Relaxed surfaces of V5GaC2 (Immm)

Miller indices refer to the conventional cell with roughly a = 3.1 Å, b = 5.4 Å, c = 11.1 Å. A slab's termination, or an adsorbate's site, needn't be the most stable one. Unless it was free, the lattice is the bulk crystal's, which may come from another functional.

A (013) slab (16 C, 8 Ga and 40 V atoms), relaxed in r2SCAN:
64
Lattice="3.0567 0 0 0 19.5422 0 0 0 26.6803" pbc="T T F"
V 0 19.32 7.382
V 1.528 17.509 7.914
V 0 7.611 8.133
V 0 14.18 8.342
V 1.528 4.307 8.36
Ga 0 2.203 8.647
C 0 5.675 8.574
Ga 1.528 12.065 8.646
C 1.528 15.517 8.662
C 1.528 8.658 8.902
C 0 18.278 9.128
V 1.528 0.127 9.437
V 0 9.974 9.381
V 1.528 6.502 9.686
V 0 16.306 9.736
V 0 4.411 10.307
V 1.528 14.235 10.349
V 1.528 2.339 10.93
V 0 12.181 10.907
V 1.528 8.764 11.115
V 0 18.549 11.263
C 0 10.125 11.468
C 1.528 0.361 11.602
Ga 0 6.666 11.82
Ga 1.528 16.464 11.896
C 0 3.188 12.081
C 1.528 12.979 12.087
V 1.528 4.57 12.425
V 0 14.366 12.453
V 1.528 10.925 12.633
V 0 1.185 12.739
V 0 8.897 13.274
V 1.528 18.68 13.406
V 1.528 6.85 13.941
V 0 16.652 14.047
V 1.528 13.211 14.227
V 0 3.466 14.255
C 1.528 4.847 14.599
C 0 14.598 14.593
Ga 0 11.113 14.785
Ga 1.528 1.369 14.86
C 0 7.674 15.079
C 1.528 17.453 15.213
V 1.528 9.029 15.417
V 0 18.813 15.565
V 0 5.696 15.75
V 1.528 15.396 15.773
V 0 13.342 16.331
V 1.528 3.624 16.374
V 1.528 11.271 16.945
V 0 1.534 16.994
V 0 7.908 17.243
V 1.528 17.603 17.299
C 1.528 9.3 17.552
C 0 18.92 17.778
Ga 1.528 5.832 18.033
C 0 12.06 18.018
Ga 0 15.512 18.035
C 1.528 2.36 18.106
V 0 3.728 18.32
V 1.528 13.398 18.338
V 1.528 0.424 18.547
V 0 10.068 18.766
V 1.528 8.257 19.298

A (013) slab (8 C, 4 Ga and 20 V atoms), relaxed in r2SCAN with the first 13 atoms held:
32
Lattice="3.0567 0 0 1.5284 9.7711 0 0 0 26.0393" pbc="T T F"
V 1.528 2.414 10.951
V 1.528 8.752 11.209
C 1.528 0.356 11.542
Ga 3.057 6.677 11.825
C 3.057 3.227 12.108
V 1.528 4.603 12.441
V 3.057 1.17 12.699
V 3.057 8.903 13.34
V 1.528 6.866 13.981
V 3.057 3.433 14.24
C 1.528 4.808 14.572
Ga 1.528 1.358 14.855
C 3.057 7.679 15.139
V 1.528 9.584 7.366
V 3.057 7.757 7.886
V 1.528 4.384 8.32
Ga 3.057 2.254 8.639
C 3.057 5.727 8.619
C 1.528 8.524 9.097
V 1.528 0.161 9.408
V 1.528 6.523 9.68
V 3.057 4.444 10.319
V 1.528 9.023 15.517
V 3.057 5.649 15.73
V 1.528 3.592 16.351
V 3.057 1.516 16.981
V 3.057 7.865 17.247
C 1.528 9.16 17.755
Ga 1.528 5.796 17.986
C 1.528 2.346 18.092
V 3.057 3.713 18.307
V 1.528 0.422 18.554

A (011) slab (12 C, 6 Ga and 30 V atoms), relaxed in r2SCAN:
48
Lattice="3.0567 0 0 0 12.2439 0 0 0 29.0686" pbc="T T F"
Ga 1.528 7.47 7.182
V 0 9.433 7.909
V 1.528 3.356 8.051
C 1.528 10.472 8.841
C 0 4.313 8.908
V 0 6.378 9.06
V 1.528 0.291 9.212
V 0 2.364 9.694
V 1.528 8.517 9.681
V 1.528 4.523 10.219
V 0 10.63 10.174
C 1.528 6.566 10.515
C 0 0.428 10.6
V 1.528 1.419 11.598
V 0 7.511 11.561
Ga 0 3.545 12.131
Ga 1.528 9.653 12.118
V 1.528 5.679 12.616
V 0 11.79 12.627
C 1.528 0.564 13.59
C 0 6.702 13.58
V 1.528 2.64 14.074
V 0 8.759 14.077
V 0 4.747 14.537
V 1.528 10.848 14.532
V 0 0.711 14.995
V 1.528 6.837 14.992
C 0 2.787 15.478
C 1.528 8.893 15.488
V 1.528 3.805 16.441
V 0 9.917 16.453
Ga 1.528 12.051 16.938
Ga 0 5.942 16.951
V 0 1.932 17.471
V 1.528 8.084 17.508
C 1.528 2.924 18.469
C 0 9.029 18.553
V 0 11.072 18.85
V 1.528 4.965 18.894
V 1.528 0.987 19.374
V 0 7.078 19.388
V 0 3.06 19.856
V 1.528 9.217 20.009
C 0 5.123 20.227
C 1.528 11.283 20.161
V 0 12.239 21.018
V 1.528 6.162 21.16
Ga 0 8.126 21.887

A (001) slab (6 C, 3 Ga and 15 V atoms), relaxed in r2SCAN:
24
Lattice="3.0567 0 0 0 5.385 0 0 0 29.9072" pbc="T T F"
C 0 0 7.353
V 1.528 1.224 7.8
V 1.528 4.161 7.8
Ga 0 2.692 9.381
V 0 0 9.492
V 1.528 1.337 11.127
V 1.528 4.048 11.127
C 0 0 11.647
C 1.528 2.692 12.777
V 0 1.371 13.278
V 0 4.014 13.278
Ga 1.528 0 14.954
V 1.528 2.692 14.954
V 0 1.371 16.629
V 0 4.014 16.629
C 1.528 2.692 17.13
C 0 0 18.261
V 1.528 1.337 18.78
V 1.528 4.048 18.78
V 0 0 20.415
Ga 0 2.692 20.526
V 1.528 1.224 22.107
V 1.528 4.161 22.107
C 0 0 22.554

A (010) slab (8 C, 4 Ga and 20 V atoms), relaxed in r2SCAN:
32
Lattice="3.0567 0 0 0 10.9962 0 0 0 25.285" pbc="T T F"
V 0 3.092 7.72
V 0 7.904 7.72
Ga 0 0 8.421
V 1.528 5.498 8.514
C 1.528 3.445 8.819
C 1.528 7.551 8.819
V 1.528 1.643 9.799
V 1.528 9.353 9.799
V 0 3.874 10.066
V 0 7.123 10.066
V 0 0 11.184
C 0 2.17 11.205
C 0 8.827 11.205
Ga 1.528 5.498 11.43
V 1.528 1.699 12.506
V 1.528 9.297 12.506
V 0 3.799 12.779
V 0 7.198 12.779
Ga 0 0 13.855
C 1.528 3.329 14.08
V 1.528 5.498 14.101
C 1.528 7.668 14.08
V 1.528 1.624 15.219
V 1.528 9.372 15.219
V 0 3.855 15.486
V 0 7.142 15.486
C 0 2.053 16.466
C 0 8.943 16.466
V 0 0 16.771
Ga 1.528 5.498 16.864
V 1.528 2.406 17.565
V 1.528 8.591 17.565

A (012) slab (12 C, 6 Ga and 30 V atoms), relaxed in r2SCAN with the first 22 atoms held:
48
Lattice="3.0567 0 0 0 15.3918 0 0 0 26.4917" pbc="T T F"
V 1.528 5.892 11.095
V 0 13.619 11.127
V 0 3.768 11.322
Ga 1.528 11.464 11.322
V 1.528 1.644 11.55
V 0 9.309 11.517
C 1.528 14.902 11.724
C 0 2.214 12.845
V 0 0.08 13.019
V 1.528 7.807 13.051
Ga 0 5.652 13.246
V 1.528 13.348 13.246
V 1.528 3.497 13.441
V 0 11.224 13.473
C 0 9.09 13.647
C 1.528 11.794 14.768
V 1.528 9.66 14.942
V 0 1.995 14.974
V 0 7.536 15.169
Ga 1.528 15.232 15.169
V 1.528 5.412 15.397
V 0 13.076 15.365
Ga 1.528 7.791 7.374
V 0 9.887 7.421
V 0 15.205 7.537
V 1.528 13.291 7.694
C 1.528 11.147 7.992
C 0 13.815 9.02
Ga 0 1.975 9.243
V 0 11.732 9.188
V 1.528 4.162 9.279
V 1.528 9.574 9.423
V 0 7.382 9.513
V 1.528 15.139 9.587
C 0 5.331 9.918
C 1.528 7.995 10.857
C 1.528 3.307 15.59
C 0 5.972 16.62
V 0 3.894 16.851
V 1.528 11.577 16.852
V 1.528 1.774 17.07
V 1.528 7.258 17.141
Ga 0 9.387 17.194
V 0 14.991 17.301
C 0 12.752 17.595
C 1.528 0.227 18.562
V 1.528 13.616 18.593
V 0 1.506 18.886

A (103) slab (10 C, 5 Ga and 25 V atoms), relaxed in r2SCAN:
40
Lattice="5.385 0 0 -2.6925 7.1591 0 0 0 25.8586" pbc="T T F"
C 0 1.729 7.605
Ga 0 5.245 7.909
V 1.296 0.344 8.198
V 4.089 0.344 8.198
V 2.692 5.23 8.25
V 1.336 3.002 8.39
V 4.049 3.002 8.39
C 2.692 1.606 9.127
C 2.692 6.866 9.623
V -1.363 5.5 10.459
V 1.363 5.5 10.459
Ga 0 3.249 10.607
V 2.692 3.236 10.572
V 1.381 0.974 10.683
V 4.004 0.974 10.683
C 0 6.773 11.536
C 2.692 4.917 11.953
V 1.375 3.559 12.838
V 4.01 3.559 12.838
Ga 0 1.286 12.929
V 2.692 1.286 12.929
V -1.318 6.172 13.02
V 1.318 6.172 13.02
C 0 4.814 13.906
C 2.692 2.957 14.322
V 1.381 1.597 15.175
V 4.004 1.597 15.175
V 0 6.495 15.287
Ga 2.692 6.482 15.251
V -1.33 4.231 15.4
V 1.33 4.231 15.4
C 0 2.865 16.236
C 2.692 0.966 16.732
V -1.357 6.729 17.468
V 1.357 6.729 17.468
V 0 4.501 17.609
V 1.296 2.228 17.661
V 4.089 2.228 17.661
Ga 2.692 4.486 17.95
C 0 0.843 18.254

A (015) slab (24 C, 12 Ga and 60 V atoms), relaxed in r2SCAN:
96
Lattice="6.1135 0 0 1.5284 14.5419 0 0 0 26.7759" pbc="T T F"
Ga 6.11 12.59 7.343
V 1.545 8.146 7.607
V 4.564 8.143 7.606
C 3.055 9.405 8.041
C 6.111 9.268 8.206
V 1.516 0.096 8.341
V 3.043 4.932 8.438
V 6.126 4.924 8.443
C 1.524 6.305 8.391
C 4.588 6.303 8.389
V 1.481 10.687 8.394
V 4.628 10.687 8.393
V 4.608 0.441 8.457
Ga 1.533 2.875 9.088
Ga 4.578 2.948 9.167
V 3.057 7.343 9.306
V 6.111 7.306 9.349
V 1.519 13.108 9.372
V 4.596 13.11 9.371
V 3.046 1.026 10.306
V 6.131 1.031 10.308
V 1.532 5.393 10.338
V 4.579 5.396 10.34
V 3.055 9.816 10.274
V 6.113 9.794 10.318
C 3.057 14.121 10.346
C 1.522 11.187 10.386
C 4.591 11.187 10.385
C 6.117 14.153 10.359
V 3.058 12.215 11.319
V 6.113 12.223 11.32
V 3.052 3.492 11.36
V 6.117 3.494 11.363
Ga 1.55 7.896 11.395
Ga 4.563 7.897 11.396
V 1.53 0.235 12.325
V 4.586 0.241 12.335
C 1.526 4.549 12.321
C 4.587 4.542 12.327
C 3.059 1.65 12.376
C 6.112 1.651 12.377
V 3.059 5.964 12.39
V 6.111 5.976 12.379
V 1.533 10.38 12.383
V 4.579 10.38 12.383
V 1.529 2.691 13.331
V 4.585 2.687 13.352
V 3.056 8.521 13.445
V 6.113 8.526 13.424
Ga 1.529 12.877 13.388
Ga 4.585 12.877 13.388
V 3.052 0.832 14.393
V 6.119 0.832 14.393
V 1.526 5.248 14.386
V 4.588 5.236 14.396
C 6.112 6.67 14.449
C 1.526 9.562 14.4
C 4.586 9.561 14.398
V 6.112 10.971 14.441
C 3.059 6.663 14.455
V 3.055 10.977 14.451
Ga 3.036 3.316 15.381
Ga 6.136 3.315 15.38
V 1.533 7.72 15.416
V 4.582 7.718 15.413
V 3.056 13.539 15.457
V 6.114 13.531 15.456
C 3.063 0.025 16.389
C 6.108 0.025 16.391
V 3.053 5.819 16.438
V 6.119 5.816 16.436
C 3.057 11.633 16.429
C 6.11 11.601 16.416
V 1.53 1.396 16.502
V 4.585 1.418 16.458
V 1.539 10.186 16.47
V 4.568 10.181 16.468
V 4.587 3.906 17.427
V 1.517 12.644 17.405
V 4.594 12.646 17.404
V 1.529 3.87 17.47
Ga 6.12 8.264 17.609
Ga 3.053 8.338 17.688
V 1.542 6.28 18.338
V 4.573 6.288 18.333
V 6.09 10.771 18.319
V 3.104 0.525 18.382
V 6.071 0.525 18.383
C 3.061 4.907 18.385
C 6.111 4.909 18.387
V 3.07 11.116 18.435
C 4.588 1.944 18.57
C 1.53 1.807 18.735
V 3.04 3.066 19.169
V 6.134 3.069 19.17
Ga 6.117 13.164 19.433

A (121) slab (12 C, 6 Ga and 30 V atoms), relaxed in r2SCAN:
48
Lattice="6.3099 0 0 -2.5312 7.2177 0 0 0 25.2822" pbc="T T F"
C 5.186 2.947 7.333
V 4.594 1.085 7.518
V 0.058 4.605 7.498
Ga 2.589 5.742 7.483
V 0.761 2.256 7.755
C 2.608 1.277 7.963
V 3.236 3.281 7.974
V -1.256 6.891 8.063
C -0.437 5.378 9.306
V 0.954 6.97 9.343
V -0.958 3.362 9.406
V 1.455 4.405 9.647
Ga 5.91 0.795 9.675
V 2.041 1.861 9.937
V 3.847 5.457 9.931
C 3.34 3.433 10.041
C 2.864 0.368 11.252
V -0.186 5.586 11.336
V 4.212 1.94 11.393
V 2.221 6.605 11.648
Ga 0.343 3.002 11.665
V 2.76 4.056 11.927
V 0.846 0.422 11.962
C 4.12 5.619 12.005
V 3.089 0.554 13.32
C 3.594 2.573 13.277
V -1.356 4.137 13.355
V 5.493 1.588 13.634
Ga 1.061 5.191 13.617
V 1.591 2.607 13.946
V 3.502 6.253 13.889
C 1.071 0.607 14.03
C 4.374 4.76 15.241
V -0.637 6.332 15.345
V 3.867 2.735 15.351
Ga 4.335 0.18 15.607
V -0.051 3.788 15.636
V 0.45 1.222 15.939
V 2.362 4.831 15.876
C 1.842 2.815 15.976
V 2.66 1.302 17.219
V 4.478 4.912 17.308
C -1.204 6.916 17.319
V 0.643 5.936 17.527
Ga 5.125 2.451 17.799
V 1.346 3.587 17.784
V 3.12 7.108 17.764
C 2.528 5.246 17.949
